Relaxed structures: Immm CsO(013) on P63/mmc MoTe2(0001)

3 cells of CsO(013) on 12 of MoTe2(0001), with [3-31] along [1-100]; the film is strained by +3.5% and −4.3% in the plane and +0.6% along its normal. The learned potential PET-MAD placed the film on the substrate, for up to three pairs of terminations. DFT then relaxed up to 6 Å on each side of the interface, with the rest of the substrate held and the rest of the film rigid, and the same atoms of each slab alone.

The interface (48 Cs, 48 Mo, 48 O and 96 Te atoms), relaxed in r2SCAN+rVV10:
240
Lattice="0 12.2831 0 -10.6375 -6.1415 0 0 0 60.48" pbc="T T F"
Te -8.87 -5.118 6.568
Te -7.097 -2.047 6.568
Te -3.551 -2.047 6.568
Te -8.87 1.024 6.568
Te -5.324 1.024 6.568
Te -1.778 1.024 6.568
Te -7.097 4.094 6.568
Te -3.551 4.094 6.568
Te -0.005 4.094 6.568
Te -5.324 7.165 6.568
Te -1.778 7.165 6.568
Te -0.005 10.236 6.568
Mo -7.099 -4.094 8.358
Mo -8.871 -1.023 8.358
Mo -5.326 -1.023 8.358
Mo -1.78 -1.023 8.358
Mo -7.099 2.048 8.358
Mo -3.553 2.048 8.358
Mo -0.007 2.048 8.358
Mo -8.871 5.119 8.358
Mo -5.326 5.119 8.358
Mo -1.78 5.119 8.358
Mo -3.553 8.19 8.358
Mo -0.007 8.19 8.358
Te -8.87 -5.118 10.151
Te -7.098 -2.047 10.151
Te -3.552 -2.047 10.151
Te -8.87 1.023 10.151
Te -5.325 1.024 10.151
Te -1.779 1.024 10.151
Te -7.098 4.094 10.151
Te -3.552 4.094 10.151
Te -0.006 4.094 10.151
Te -5.325 7.165 10.151
Te -1.779 7.165 10.151
Te -0.006 10.236 10.151
Te -7.092 -4.094 13.629
Te -8.865 -1.024 13.629
Te -5.319 -1.024 13.629
Te -1.773 -1.024 13.629
Te -7.092 2.047 13.629
Te -3.546 2.047 13.629
Te 0 2.047 13.629
Te -8.865 5.118 13.629
Te -5.319 5.118 13.629
Te -1.773 5.118 13.629
Te -3.546 8.189 13.629
Te 0 8.189 13.629
Mo -8.865 -5.118 15.425
Mo -7.092 -2.047 15.425
Mo -3.546 -2.047 15.425
Mo -8.865 1.024 15.425
Mo -5.319 1.024 15.425
Mo -1.773 1.024 15.425
Mo -7.092 4.094 15.425
Mo -3.546 4.094 15.425
Mo 0 4.094 15.425
Mo -5.319 7.165 15.425
Mo -1.773 7.165 15.425
Mo 0 10.236 15.425
Te -7.092 -4.094 17.22
Te -8.865 -1.024 17.22
Te -5.319 -1.024 17.22
Te -1.773 -1.024 17.22
Te -7.092 2.047 17.22
Te -3.546 2.047 17.22
Te 0 2.047 17.22
Te -8.865 5.118 17.22
Te -5.319 5.118 17.22
Te -1.773 5.118 17.22
Te -3.546 8.189 17.22
Te 0 8.189 17.22
Te -8.865 -5.118 20.749
Te -7.092 -2.047 20.749
Te -3.546 -2.047 20.749
Te -8.865 1.024 20.749
Te -5.319 1.024 20.749
Te -1.773 1.024 20.749
Te -7.092 4.094 20.749
Te -3.546 4.094 20.749
Te 0 4.094 20.749
Te -5.319 7.165 20.749
Te -1.773 7.165 20.749
Te 0 10.236 20.749
Mo -7.092 -4.094 22.544
Mo -8.865 -1.024 22.544
Mo -5.319 -1.024 22.544
Mo -1.773 -1.024 22.544
Mo -7.092 2.047 22.544
Mo -3.546 2.047 22.544
Mo 0 2.047 22.544
Mo -8.865 5.118 22.544
Mo -5.319 5.118 22.544
Mo -1.773 5.118 22.544
Mo -3.546 8.189 22.544
Mo 0 8.189 22.544
Te -8.865 -5.118 24.34
Te -7.092 -2.047 24.34
Te -3.546 -2.047 24.34
Te -8.865 1.024 24.34
Te -5.319 1.024 24.34
Te -1.773 1.024 24.34
Te -7.092 4.094 24.34
Te -3.546 4.094 24.34
Te 0 4.094 24.34
Te -5.319 7.165 24.34
Te -1.773 7.165 24.34
Te 0 10.236 24.34
Te -10.632 -4.104 27.807
Te -8.854 -1.025 27.8
Te -5.307 -1.027 27.813
Te -10.622 2.047 27.809
Te -7.09 2.025 27.8
Te -3.542 2.027 27.791
Te -8.87 5.109 27.791
Te -5.316 5.101 27.789
Te -1.76 5.121 27.794
Te -7.081 8.191 27.797
Te -3.531 8.196 27.79
Te -1.769 11.248 27.81
Mo -10.623 -2.042 29.593
Mo -7.086 -2.041 29.601
Mo -8.858 1.012 29.61
Mo -5.313 1.023 29.607
Mo -1.78 1.009 29.599
Mo -10.631 4.092 29.609
Mo -7.108 4.074 29.581
Mo -3.532 4.071 29.577
Mo -8.845 7.146 29.592
Mo -5.295 7.162 29.577
Mo -1.767 7.177 29.593
Mo -3.539 10.227 29.612
Te -5.321 5.091 31.325
Te -10.627 -4.106 31.352
Te -8.859 -1.034 31.402
Te -5.314 -1.023 31.399
Te -10.632 2.043 31.397
Te -7.091 2.045 31.394
Te -3.542 2.043 31.392
Te -8.853 5.104 31.391
Te -1.774 5.13 31.354
Te -7.056 8.183 31.356
Te -3.539 8.178 31.392
Te -1.767 11.255 31.403
Cs -8.677 -4.877 34.68
Cs -1.519 3.331 34.7
Cs -4.826 5.834 34.885
O -4.006 3.256 36.003
O -7.472 5.237 35.999
O -0.525 1.016 36.082
Cs -8.97 2.475 36.408
Cs -1.897 10.659 36.442
Cs -5.425 0.426 36.453
O -10.476 -3.957 36.667
O -3.287 4.348 36.683
O -6.885 6.41 36.672
Cs -2.305 2.075 38.031
Cs -5.809 4.116 37.997
Cs -9.334 6.126 38.023
O -4.314 -1.753 38.113
O -7.846 0.302 38.078
O -0.748 8.475 38.089
O -7.146 1.529 38.527
O -0.044 9.702 38.526
O -3.611 -0.527 38.554
Cs -9.344 -2.369 38.8
Cs -2.224 5.855 38.837
Cs -5.783 7.904 38.837
Cs -6.083 -0.722 40.082
Cs -9.602 1.319 40.068
Cs -2.51 9.512 40.075
O -1.164 3.571 40.45
O -4.709 5.619 40.449
O -8.257 -4.618 40.451
O -7.56 -3.435 41.01
O -0.468 4.753 41.01
O -4.014 6.801 41.01
Cs -2.712 0.87 41.289
Cs -6.258 2.917 41.289
Cs -9.804 4.964 41.289
Cs -10.043 -3.622 42.499
Cs -2.951 4.567 42.499
Cs -6.497 6.614 42.499
O -5.191 0.687 42.781
O -8.736 2.734 42.781
O -1.645 10.923 42.781
O -0.938 -0.155 43.347
O -4.484 1.892 43.347
O -8.029 3.94 43.347
Cs -6.728 -1.991 43.626
Cs -10.274 0.056 43.626
Cs -3.182 8.245 43.626
Cs -3.421 -0.341 44.836
Cs -6.967 1.706 44.836
Cs -10.513 3.753 44.836
O -9.206 -2.174 45.118
O -2.115 6.015 45.118
O -5.66 8.062 45.118
O -8.499 -0.968 45.684
O -1.408 7.22 45.684
O -4.953 9.268 45.684
Cs -0.106 1.289 45.963
Cs -3.652 3.337 45.963
Cs -7.198 5.384 45.963
Cs -7.437 -3.202 47.172
Cs -0.345 4.987 47.172
Cs -3.891 7.034 47.172
O -2.584 1.107 47.455
O -6.13 3.154 47.455
O -9.676 5.201 47.455
O -1.877 2.312 48.021
O -5.423 4.359 48.021
O -8.969 6.407 48.021
Cs -4.126 -1.557 48.285
Cs -7.672 0.49 48.285
Cs -0.58 8.679 48.285
Cs -0.827 0.054 49.588
Cs -4.372 2.101 49.588
Cs -7.918 4.148 49.588
O -6.617 -1.77 49.788
O -10.163 0.277 49.788
O -3.071 8.466 49.788
O -5.903 -0.541 50.282
O -9.448 1.506 50.282
O -2.357 9.694 50.282
Cs -8.098 -4.315 50.505
Cs -1.006 3.874 50.505
Cs -4.552 5.921 50.505
Cs -4.76 -2.648 51.858
Cs -8.306 -0.601 51.858
Cs -1.214 7.588 51.858
O -10.547 -4.452 52.014
O -3.456 3.737 52.014
O -7.002 5.784 52.014
O -9.839 -3.232 52.563
O -2.748 4.957 52.563
O -6.294 7.004 52.563
Cs -1.675 2.736 53.944
Cs -5.221 4.783 53.944
Cs -8.766 6.83 53.944

The strained slab of Immm CsO(013) alone (48 Cs and 48 O atoms), relaxed in r2SCAN+rVV10:
96
Lattice="0 12.2831 0 -10.6375 -6.1415 0 0 0 33.6" pbc="T T F"
Cs -8.642 -4.976 7.116
Cs -1.551 3.213 7.116
Cs -5.099 5.255 7.114
O -0.44 1.038 8.487
O -3.987 3.083 8.488
O -7.534 5.131 8.487
O -10.37 -3.881 8.983
O -3.28 4.307 8.983
O -6.825 6.354 8.983
Cs -5.385 0.445 9.211
Cs -8.931 2.492 9.211
Cs -1.84 10.681 9.212
Cs -2.15 2.151 10.562
Cs -5.696 4.199 10.563
Cs -9.242 6.246 10.562
O -4.247 -1.706 10.764
O -7.793 0.342 10.764
O -0.702 8.53 10.764
O -3.538 -0.469 11.214
O -7.084 1.578 11.214
O -10.63 3.625 11.214
Cs -9.258 -2.299 11.414
Cs -2.166 5.89 11.414
Cs -5.712 7.937 11.414
Cs -6.016 -0.698 12.761
Cs -9.562 1.349 12.761
Cs -2.47 9.538 12.761
O -8.184 -4.584 12.966
O -1.092 3.605 12.966
O -4.638 5.652 12.966
O -7.484 -3.411 13.574
O -0.392 4.778 13.574
O -3.938 6.825 13.574
Cs -2.637 0.894 13.853
Cs -6.183 2.941 13.853
Cs -9.728 4.989 13.853
Cs -9.967 -3.597 15.063
Cs -2.875 4.591 15.063
Cs -6.421 6.639 15.063
O -5.115 0.711 15.345
O -8.661 2.759 15.345
O -1.569 10.947 15.345
O -0.862 -0.13 15.911
O -4.408 1.917 15.911
O -7.954 3.964 15.911
Cs -6.652 -1.967 16.19
Cs -10.198 0.08 16.19
Cs -3.107 8.269 16.19
Cs -3.345 -0.317 17.4
Cs -6.891 1.73 17.4
Cs -10.437 3.778 17.4
O -9.13 -2.15 17.682
O -2.039 6.039 17.682
O -5.585 8.086 17.682
O -8.424 -0.944 18.248
O -1.332 7.245 18.248
O -4.878 9.292 18.248
Cs -0.031 1.314 18.527
Cs -3.576 3.361 18.527
Cs -7.122 5.408 18.527
Cs -7.361 -3.178 19.736
Cs -0.269 5.011 19.736
Cs -3.815 7.058 19.736
O -2.509 1.131 20.019
O -6.054 3.178 20.019
O -9.6 5.225 20.019
O -1.802 2.337 20.585
O -5.348 4.384 20.585
O -8.893 6.431 20.585
Cs -4.05 -1.533 20.849
Cs -7.596 0.514 20.849
Cs -0.505 8.703 20.849
Cs -0.751 0.078 22.152
Cs -4.297 2.125 22.152
Cs -7.842 4.172 22.152
O -6.541 -1.746 22.352
O -10.087 0.301 22.352
O -2.995 8.49 22.352
O -5.827 -0.517 22.846
O -9.373 1.53 22.846
O -2.281 9.719 22.846
Cs -8.022 -4.291 23.069
Cs -0.93 3.898 23.069
Cs -4.476 5.945 23.069
Cs -4.684 -2.623 24.422
Cs -8.23 -0.576 24.422
Cs -1.138 7.613 24.422
O -10.472 -4.428 24.578
O -3.38 3.761 24.578
O -6.926 5.808 24.578
O -9.764 -3.207 25.127
O -2.672 4.981 25.127
O -6.218 7.029 25.127
Cs -1.599 2.76 26.508
Cs -5.145 4.808 26.508
Cs -8.691 6.855 26.508
